Relaxed crystal structures

RbAu(SO4)2 (P-1), relaxed in HSE06:
{"group": "P-1", "cell": {"a": 4.264, "b": 5.218, "c": 8.966, "alpha": 79.69, "beta": 89.23, "gamma": 76.28}, "sites": [["Rb", "1a", 0, 0, 0], ["Au", "1g", 0, 0.5, 0.5], ["S", "2i", 0.4657, 0.5947, 0.7377], ["O", "2i", 0.228, 0.7127, 0.6024], ["O", "2i", 0.2488, 0.5992, 0.3197], ["O", "2i", 0.3355, 0.4292, 0.8554], ["O", "2i", 0.4422, 0.1793, 0.2223]]}

RbLu2AuO4 (P-3m1), relaxed in HSE06:
{"group": "P-3m1", "cell": {"a": 3.441, "c": 12.542}, "sites": [["Au", "1a", 0, 0, 0], ["Rb", "1b", 0, 0, 0.5], ["O", "2c", 0, 0, 0.1615], ["Lu", "2d", "1/3", "2/3", 0.2417], ["O", "2d", "2/3", "1/3", 0.3316]]}

RbLu3Au2O6 (R-3m), relaxed in HSE06:
{"group": "R-3m", "cell": {"a": 3.45, "c": 55.822}, "sites": [["Lu", "3a", 0, 0, 0], ["Rb", "3b", 0, 0, 0.5], ["O", "6c", 0, 0, 0.3515], ["Au", "6c", 0, 0, 0.3877], ["O", "6c", 0, 0, 0.424], ["Lu", "6c", 0, 0, 0.2247], ["O", "6c", 0, 0, 0.1287]]}

Rb2Lu3AuO6 (R-3m), relaxed in HSE06:
{"group": "R-3m", "cell": {"a": 3.431, "c": 57.135}, "sites": [["Lu", "3a", 0, 0, 0], ["Au", "3b", 0, 0, 0.5], ["O", "6c", 0, 0, 0.3137], ["Rb", "6c", 0, 0, 0.39], ["O", "6c", 0, 0, 0.0937], ["Lu", "6c", 0, 0, 0.2198], ["O", "6c", 0, 0, 0.4645]]}

RbLa3Au2O6 (R-3m), relaxed in HSE06:
{"group": "R-3m", "cell": {"a": 3.819, "c": 55.513}, "sites": [["La", "3a", 0, 0, 0], ["Rb", "3b", 0, 0, 0.5], ["O", "6c", 0, 0, 0.3515], ["Au", "6c", 0, 0, 0.3876], ["O", "6c", 0, 0, 0.4236], ["La", "6c", 0, 0, 0.2251], ["O", "6c", 0, 0, 0.1292]]}
